Relaxed structures from a DFT study of N,N'-di-tert-butylacetamidine adsorbed on α-cristobalite SiO2(101) with 4.9 single silanols per nm²

They can include metastable forms and reference structures, such as a clean host or a free molecule. Learned potentials proposed many of the starting structures, and made any amorphous part.

A slab (C10H38N2O64Si32), relaxed in r2SCAN+rVV10 with the first 40 atoms held:
146
Lattice="12.8567 0 0 -2.0524 12.6918 0 0 0 32" pbc="T T F"
H 7.08 2.814 5
H 3.353 5.987 5
H -0.375 9.16 5
H 8.755 12.333 5
H 1.73 0.184 5.474
H 10.859 3.357 5.474
H 7.132 6.53 5.474
H 3.405 9.703 5.474
O 5.86 1.102 6.332
O 2.133 4.275 6.332
O 11.262 7.448 6.332
O 7.535 10.621 6.332
Si 6.589 2.542 6.355
Si 2.862 5.715 6.355
Si -0.866 8.888 6.355
Si 8.264 12.061 6.355
Si 2.254 0.294 6.843
O 9.267 0.518 6.773
Si 11.383 3.467 6.843
O 5.539 3.691 6.773
Si 7.656 6.64 6.843
O 1.812 6.864 6.773
Si 3.929 9.813 6.843
O 10.941 10.037 6.773
O 0 2.816 6.898
O 9.129 5.989 6.898
O 5.402 9.162 6.898
O 1.675 12.335 6.898
Si 5.232 0.017 7.345
O 2.383 1.84 7.29
Si 1.505 3.19 7.345
O 11.512 5.013 7.29
Si 10.634 6.363 7.345
O 7.785 8.186 7.29
Si 6.907 9.536 7.345
O 4.058 11.358 7.29
O 7.806 2.577 7.414
O 4.078 5.75 7.414
O 0.351 8.923 7.414
O 9.48 12.096 7.414
Si 9.108 1.72 7.849
O 10.407 2.679 7.863
Si 5.375 4.893 7.852
O 6.681 5.844 7.865
Si 1.649 8.065 7.85
O 2.953 9.018 7.864
Si 10.781 11.238 7.852
O -0.775 12.195 7.863
O 5.255 0.646 8.834
O 1.527 3.851 8.811
O 10.652 6.978 8.836
O 6.916 10.168 8.829
O 8.94 1.136 9.344
O 1.439 7.489 9.344
O 5.159 4.33 9.352
O 10.602 10.664 9.351
O 0.092 2.162 10.212
Si 0.853 3.591 10.245
Si 4.617 0.383 10.29
O 9.179 5.377 10.325
Si 9.995 6.776 10.293
O 5.475 8.507 10.273
Si 6.269 9.923 10.283
O 1.787 11.654 10.262
O 3.587 1.581 10.644
O -0.176 4.781 10.595
O 9.005 8.008 10.601
O 5.249 11.123 10.64
Si 9.419 1.366 10.873
Si 5.651 4.51 10.884
Si 1.943 7.665 10.872
Si -1.759 10.873 10.88
O 10.892 0.765 11.141
O 7.113 3.86 11.077
O 3.413 7.031 11.061
O -0.292 10.248 11.114
O 9.52 2.936 11.237
O -1.635 12.442 11.247
O 5.782 6.064 11.306
O 2.085 9.225 11.277
O 5.774 0.39 11.419
Si 12.444 1.127 11.36
O 2.024 3.611 11.358
Si 8.638 4.281 11.387
O 11.162 6.771 11.414
Si 4.944 7.442 11.378
O 7.441 9.933 11.394
Si 1.254 10.607 11.385
Si 3.325 2.739 11.744
O 8.375 0.589 11.821
O 4.609 3.717 11.841
Si -0.378 5.896 11.758
O 0.9 6.886 11.83
Si 8.784 9.111 11.773
O 10.051 10.111 11.842
Si 5.073 12.253 11.796
O -0.168 1.819 12.82
O 8.714 4.846 12.911
O 5.192 8.052 12.868
O 1.448 11.265 12.863
H 4.959 8.973 13.036
H 0.754 1.812 13.124
O 2.897 2.085 13.176
O -0.672 5.167 13.18
H 9.519 5.301 13.184
O 8.621 8.407 13.222
H 2.342 11.246 13.227
O 4.9 11.522 13.222
H -0.421 4.24 13.259
H 7.74 8.076 13.43
H 7.89 11.424 13.379
H 3.402 1.336 13.509
H 5.254 0.837 13.961
H 9.724 2.816 13.984
H 5.358 11.977 14.022
H 9.11 12.44 14.145
H 5.256 3.456 14.223
C 8.436 11.599 14.306
H 7.676 3.058 14.526
H 9.053 10.722 14.507
H 10.697 1.473 14.577
N 7.445 2.103 14.762
C 9.829 2.082 14.785
C 8.546 1.3 14.906
H 6.289 10.077 14.87
N 8.392 0.035 15.111
C 5.32 0.827 15.052
C 5.451 3.311 15.286
H 3.697 12.563 15.348
H 4.322 0.906 15.49
C 6.183 1.994 15.531
C 7.451 11.814 15.461
H 6.044 4.155 15.648
H 9.999 2.642 15.709
H 4.497 3.318 15.813
C 6.783 10.466 15.762
H 7.526 9.736 16.086
H 6.033 10.58 16.547
H 10.773 0.513 16.583
C 8.177 12.273 16.729
C 6.482 1.832 17.023
H 8.898 11.513 17.037
H 7.04 0.913 17.205
H 7.065 2.679 17.391
H 7.463 12.415 17.543
H 5.55 1.785 17.588

A slab (C10H38N2O64Si32), relaxed in r2SCAN+rVV10 with the first 40 atoms held:
146
Lattice="12.8567 0 0 -2.0524 12.6918 0 0 0 32" pbc="T T F"
H 7.08 2.814 5
H 3.353 5.987 5
H -0.375 9.16 5
H 8.755 12.333 5
H 1.73 0.184 5.474
H 10.859 3.357 5.474
H 7.132 6.53 5.474
H 3.405 9.703 5.474
O 5.86 1.102 6.332
O 2.133 4.275 6.332
O 11.262 7.448 6.332
O 7.535 10.621 6.332
Si 6.589 2.542 6.355
Si 2.862 5.715 6.355
Si -0.866 8.888 6.355
Si 8.264 12.061 6.355
Si 2.254 0.294 6.843
O 9.267 0.518 6.773
Si 11.383 3.467 6.843
O 5.539 3.691 6.773
Si 7.656 6.64 6.843
O 1.812 6.864 6.773
Si 3.929 9.813 6.843
O 10.941 10.037 6.773
O 0 2.816 6.898
O 9.129 5.989 6.898
O 5.402 9.162 6.898
O 1.675 12.335 6.898
Si 5.232 0.017 7.345
O 2.383 1.84 7.29
Si 1.505 3.19 7.345
O 11.512 5.013 7.29
Si 10.634 6.363 7.345
O 7.785 8.186 7.29
Si 6.907 9.536 7.345
O 4.058 11.358 7.29
O 7.806 2.577 7.414
O 4.078 5.75 7.414
O 0.351 8.923 7.414
O 9.48 12.096 7.414
Si 5.373 4.893 7.846
Si 9.104 1.724 7.856
O 10.412 2.67 7.864
O 6.681 5.843 7.865
Si 1.651 8.065 7.851
O 2.952 9.021 7.863
Si 10.777 11.237 7.861
O -0.774 12.188 7.866
O 5.234 0.635 8.839
O 1.566 3.8 8.83
O 10.71 6.984 8.83
O 6.938 10.178 8.824
O 5.125 4.329 9.336
O 1.466 7.482 9.345
O 8.887 1.211 9.374
O 10.562 10.691 9.371
O 9.246 5.289 10.195
O 5.467 8.497 10.204
Si 4.581 0.409 10.297
O 0.1 2.147 10.278
Si 0.902 3.558 10.271
Si 10.037 6.699 10.262
Si 6.267 9.905 10.259
O 1.721 11.697 10.3
O -0.111 4.784 10.545
O 9.004 7.908 10.555
O 5.262 11.112 10.621
O 3.593 1.633 10.653
Si 5.664 4.526 10.846
Si 9.366 1.39 10.911
Si 1.935 7.697 10.88
Si 11.023 10.854 10.918
O 7.13 3.876 10.968
O 10.84 0.77 11.093
O 3.41 7.089 11.129
O -0.358 10.24 11.125
O 5.806 6.091 11.238
Si 4.958 7.46 11.348
O 2.034 9.263 11.254
O 5.757 0.393 11.41
Si 12.382 1.128 11.407
O 9.463 2.934 11.404
O 2.044 3.584 11.411
Si 8.633 4.33 11.355
O 11.164 6.687 11.426
O 7.425 9.869 11.389
Si 1.182 10.629 11.4
O -1.749 12.405 11.367
Si -0.334 5.849 11.74
Si 8.744 8.994 11.723
O 8.337 0.561 11.847
Si 3.388 2.766 11.802
O 4.651 3.771 11.849
O 0.889 6.91 11.827
Si 5.032 12.236 11.765
O 9.993 10.014 11.856
O 8.704 5.191 12.724
O 5.187 8.16 12.809
O -0.23 1.774 12.88
O 1.312 11.24 12.898
H -0.353 2.729 12.986
H 8.48 7.193 12.979
O -0.456 4.972 13.096
H 6.097 8.136 13.133
O 8.427 8.16 13.097
H 4.934 10.568 13.245
H 2.186 11.518 13.192
O 4.76 11.515 13.2
O 3.253 2.124 13.281
H 7.549 2.689 13.416
H 2.448 1.626 13.454
H 8.795 4.733 13.654
H 11.83 5.304 13.833
H 9.842 1.793 13.992
H -0.629 7.788 14.036
H 10.552 8.323 14.277
H 10.019 6.186 14.391
C 7.279 2.756 14.47
H 6.643 3.631 14.611
H 6.699 1.864 14.712
C 11.487 8.078 14.784
H 8.864 0.731 15.002
C 9.441 1.658 14.997
N 9.162 4.136 15.044
N 10.693 5.826 15.06
H -1.007 8.981 15.274
C 8.527 2.834 15.359
C 10.206 4.629 15.602
H 10.282 1.534 15.678
H 0.431 6.143 15.687
C 11.286 6.974 15.824
H 12.087 4.009 16.375
C -0.205 6.638 16.424
H 9.362 7.758 16.437
C 11.041 4.011 16.683
H 0.282 7.57 16.711
C 8.056 2.779 16.817
H 10.737 2.994 16.885
C 10.305 7.45 16.894
H 7.483 1.863 16.975
H 7.402 3.627 17.029
H -0.267 6.017 17.315
H 10.719 8.306 17.43
H 8.872 2.788 17.537
H 10.97 4.583 17.608
H 10.092 6.668 17.625

A slab (C10H38N2O64Si32), relaxed in r2SCAN+rVV10 with the first 40 atoms held:
146
Lattice="12.8567 0 0 -2.0524 12.6918 0 0 0 32" pbc="T T F"
H 7.08 2.814 5
H 3.353 5.987 5
H -0.375 9.16 5
H 8.755 12.333 5
H 1.73 0.184 5.474
H 10.859 3.357 5.474
H 7.132 6.53 5.474
H 3.405 9.703 5.474
O 5.86 1.102 6.332
O 2.133 4.275 6.332
O 11.262 7.448 6.332
O 7.535 10.621 6.332
Si 6.589 2.542 6.355
Si 2.862 5.715 6.355
Si -0.866 8.888 6.355
Si 8.264 12.061 6.355
Si 2.254 0.294 6.843
O 9.267 0.518 6.773
Si 11.383 3.467 6.843
O 5.539 3.691 6.773
Si 7.656 6.64 6.843
O 1.812 6.864 6.773
Si 3.929 9.813 6.843
O 10.941 10.037 6.773
O 0 2.816 6.898
O 9.129 5.989 6.898
O 5.402 9.162 6.898
O 1.675 12.335 6.898
Si 5.232 0.017 7.345
O 2.383 1.84 7.29
Si 1.505 3.19 7.345
O 11.512 5.013 7.29
Si 10.634 6.363 7.345
O 7.785 8.186 7.29
Si 6.907 9.536 7.345
O 4.058 11.358 7.29
O 7.806 2.577 7.414
O 4.078 5.75 7.414
O 0.351 8.923 7.414
O 9.48 12.096 7.414
Si 5.377 4.893 7.848
Si 1.653 8.067 7.847
Si 9.103 1.72 7.852
O 10.409 2.67 7.866
O 6.681 5.846 7.864
O 2.953 9.024 7.862
Si 10.778 11.236 7.853
O -0.775 12.191 7.864
O 5.24 0.653 8.831
O 1.519 3.806 8.836
O 10.671 6.978 8.836
O 6.955 10.184 8.819
O 5.167 4.328 9.346
O 1.486 7.487 9.343
O 10.572 10.652 9.346
O 8.874 1.163 9.351
O 5.528 8.475 10.198
Si 4.585 0.411 10.284
O 0.077 2.162 10.301
Si 0.869 3.574 10.293
O 9.253 5.3 10.281
Si 10.025 6.722 10.288
Si 6.291 9.902 10.254
O 1.722 11.703 10.258
O -0.125 4.803 10.624
O 8.995 7.926 10.606
O 5.244 11.082 10.594
O 3.593 1.63 10.651
Si 9.376 1.321 10.881
Si 5.693 4.521 10.863
Si 1.982 7.719 10.866
Si 11.061 10.849 10.878
O 10.845 0.681 11.047
O 7.155 3.869 11.039
O 3.452 7.103 11.117
O -0.327 10.218 11.089
O 2.09 9.287 11.23
O 9.495 2.864 11.348
O 5.836 6.081 11.265
O -1.677 12.413 11.258
O 5.761 0.377 11.396
Si 12.374 1.086 11.385
O 2.043 3.6 11.408
Si 8.687 4.269 11.401
O 11.182 6.763 11.419
Si 5.003 7.46 11.352
O 7.44 9.915 11.392
Si 1.205 10.633 11.367
Si 8.761 9.048 11.749
Si 5.026 12.2 11.744
O 8.351 0.503 11.834
Si 3.383 2.772 11.786
O 4.647 3.775 11.843
Si -0.329 5.941 11.763
O 0.937 6.946 11.82
O 10.02 10.06 11.839
O 8.868 5.005 12.827
O 5.229 8.175 12.806
O -0.269 1.674 12.87
O 1.334 11.271 12.855
H 6.768 2.429 13.11
H 6.138 8.141 13.137
O -0.541 5.265 13.226
O 8.419 8.311 13.163
H 4.936 10.516 13.207
H 2.224 11.445 13.181
O 4.744 11.462 13.171
O 3.229 2.133 13.27
H 8.762 7.414 13.274
H 2.547 1.462 13.374
H 11.854 2.013 13.446
H 0.201 4.738 13.534
H 8.853 4.435 13.653
H 6.669 4.829 14.036
C 6.517 2.134 14.128
H 5.438 2.235 14.243
H 6.756 1.079 14.253
H 10.904 3.697 14.553
H 10.111 0.278 14.705
H 0.705 3.11 14.75
N 10.91 2.707 14.8
H 8.38 0.521 14.939
N 8.669 3.222 14.87
C 9.562 2.314 14.992
C 6.599 4.433 15.05
C 7.22 3.034 15.143
H 12.72 0.711 15.162
C 9.363 0.849 15.254
H 5.544 4.391 15.322
H -0.086 4.474 15.6
C 0.209 3.425 15.672
H 7.111 5.125 15.723
C 11.86 2.536 15.971
C 12.353 1.096 16.114
H 9.475 0.613 16.314
H 11.591 0.421 16.496
H 0.933 3.338 16.482
C 7.01 2.522 16.572
H 7.356 1.498 16.705
H 0.323 1.084 16.826
H 5.945 2.543 16.809
H 10.849 4.047 17.159
C 11.195 3.016 17.261
H 7.531 3.164 17.286
H 10.337 2.398 17.53
H 11.909 2.972 18.086

A slab (C10H38N2O64Si32), relaxed in r2SCAN+rVV10 with the first 40 atoms held:
146
Lattice="12.8567 0 0 -2.0524 12.6918 0 0 0 32" pbc="T T F"
H 7.08 2.814 5
H 3.353 5.987 5
H -0.375 9.16 5
H 8.755 12.333 5
H 1.73 0.184 5.474
H 10.859 3.357 5.474
H 7.132 6.53 5.474
H 3.405 9.703 5.474
O 5.86 1.102 6.332
O 2.133 4.275 6.332
O 11.262 7.448 6.332
O 7.535 10.621 6.332
Si 6.589 2.542 6.355
Si 2.862 5.715 6.355
Si -0.866 8.888 6.355
Si 8.264 12.061 6.355
Si 2.254 0.294 6.843
O 9.267 0.518 6.773
Si 11.383 3.467 6.843
O 5.539 3.691 6.773
Si 7.656 6.64 6.843
O 1.812 6.864 6.773
Si 3.929 9.813 6.843
O 10.941 10.037 6.773
O 0 2.816 6.898
O 9.129 5.989 6.898
O 5.402 9.162 6.898
O 1.675 12.335 6.898
Si 5.232 0.017 7.345
O 2.383 1.84 7.29
Si 1.505 3.19 7.345
O 11.512 5.013 7.29
Si 10.634 6.363 7.345
O 7.785 8.186 7.29
Si 6.907 9.536 7.345
O 4.058 11.358 7.29
O 7.806 2.577 7.414
O 4.078 5.75 7.414
O 0.351 8.923 7.414
O 9.48 12.096 7.414
Si 1.65 8.066 7.849
Si 9.105 1.718 7.857
O 10.408 2.673 7.864
Si 5.376 4.89 7.852
O 6.681 5.843 7.864
O 2.952 9.02 7.864
Si 10.782 11.239 7.853
O -0.774 12.196 7.863
O 5.247 0.684 8.806
O 1.535 3.83 8.824
O 10.665 6.991 8.829
O 6.907 10.178 8.831
O 5.166 4.305 9.344
O 1.439 7.491 9.343
O 8.917 1.155 9.363
O 10.617 10.673 9.359
Si 4.588 0.416 10.243
O 0.067 2.166 10.227
O 9.209 5.326 10.248
O 5.497 8.49 10.235
O 1.79 11.668 10.222
Si 0.858 3.58 10.259
Si 9.996 6.743 10.271
Si 6.273 9.91 10.296
O 3.538 1.594 10.591
O -0.16 4.784 10.596
O 8.982 7.954 10.595
O 5.258 11.11 10.687
Si 9.386 1.356 10.902
Si 5.644 4.509 10.878
Si 1.942 7.683 10.869
Si 11.09 10.888 10.895
O 7.118 3.89 11.098
O 3.407 7.052 11.079
O 10.862 0.754 11.151
O -0.29 10.297 11.161
O 5.768 0.474 11.338
O 9.496 2.92 11.297
O 5.762 6.064 11.268
O 2.063 9.245 11.267
O -1.665 12.455 11.278
Si 12.408 1.137 11.374
O 2.008 3.589 11.399
Si 8.651 4.294 11.373
O 11.155 6.755 11.401
Si 4.951 7.463 11.376
O 7.462 9.922 11.394
Si 1.268 10.645 11.374
Si 3.329 2.717 11.74
O 4.601 3.708 11.83
Si -0.374 5.902 11.75
O 0.893 6.905 11.83
Si 8.792 9.074 11.755
O 10.041 10.1 11.836
Si 4.999 12.282 11.777
O 8.351 0.558 11.86
O -0.219 1.843 12.832
O 8.795 4.994 12.839
O 5.235 8.188 12.768
O 1.539 11.341 12.828
H 2.475 11.374 13.091
H 0.694 1.817 13.152
O 2.989 1.981 13.158
H -0.429 4.236 13.236
H 9.695 5.089 13.176
O -0.665 5.169 13.177
H 8.303 7.459 13.202
O 8.666 8.352 13.205
O 4.522 11.709 13.213
H 3.319 1.081 13.264
H 3.143 6.41 13.602
H 4.816 8.06 13.69
H 5.038 11.082 13.78
H 7.425 11.741 13.944
H 1.854 8.542 13.964
H 6.175 9.401 14.47
H 8.249 10.252 14.454
C 3.165 6.218 14.676
C 7.801 11.181 14.804
H 2.338 5.544 14.905
H 4.105 5.718 14.919
H 0.905 7.529 15.049
C 1.745 8.224 15.002
N 4.232 8.31 15.145
N 5.689 10.066 15.069
H 8.581 11.779 15.276
H 7.625 0.043 15.458
C 3.024 7.522 15.472
H 1.488 9.102 15.594
C 4.554 9.456 15.622
C 6.687 10.903 15.814
H 3.623 11.276 16.209
C 6.117 12.249 16.268
H 9.004 0.203 16.544
H 7.718 9.189 16.647
C 3.781 10.275 16.613
H 2.819 9.831 16.825
C 2.971 7.153 16.959
C 7.255 10.115 16.995
H 2.147 6.459 17.13
H 5.468 12.172 17.138
H 3.899 6.656 17.251
H 8.017 10.704 17.509
H 2.823 8.01 17.613
H 4.327 10.38 17.551
H 6.481 9.86 17.721

The free adsorbate (C10H22N2), relaxed in r2SCAN+rVV10:
34
C10H22N2
C 1.033 -0.832 0.942
C 0.215 -0.216 -0.165
N -0.853 -0.654 -0.712
C -1.506 -1.934 -0.424
C -2.738 -1.964 -1.337
C -0.62 -3.13 -0.796
C -2.001 -2.025 1.027
N 0.745 0.944 -0.73
C 1.243 2.124 0.014
C 1.378 3.226 -1.037
C 0.245 2.57 1.088
C 2.624 1.881 0.628
H 0.957 -0.242 1.857
H 2.084 -0.86 0.655
H 0.705 -1.837 1.17
H -2.43 -1.885 -2.38
H -3.389 -1.117 -1.113
H -3.303 -2.889 -1.203
H 0.259 -3.225 -0.16
H -0.28 -3.027 -1.828
H -1.19 -4.058 -0.717
H -1.19 -2.093 1.751
H -2.634 -2.907 1.152
H -2.596 -1.142 1.267
H 0.107 1.229 -1.464
H 0.413 3.44 -1.502
H 1.742 4.145 -0.578
H 2.078 2.925 -1.818
H 0.106 1.801 1.849
H -0.728 2.779 0.64
H 0.596 3.475 1.588
H 2.591 1.213 1.486
H 3.038 2.831 0.97
H 3.3 1.458 -0.117
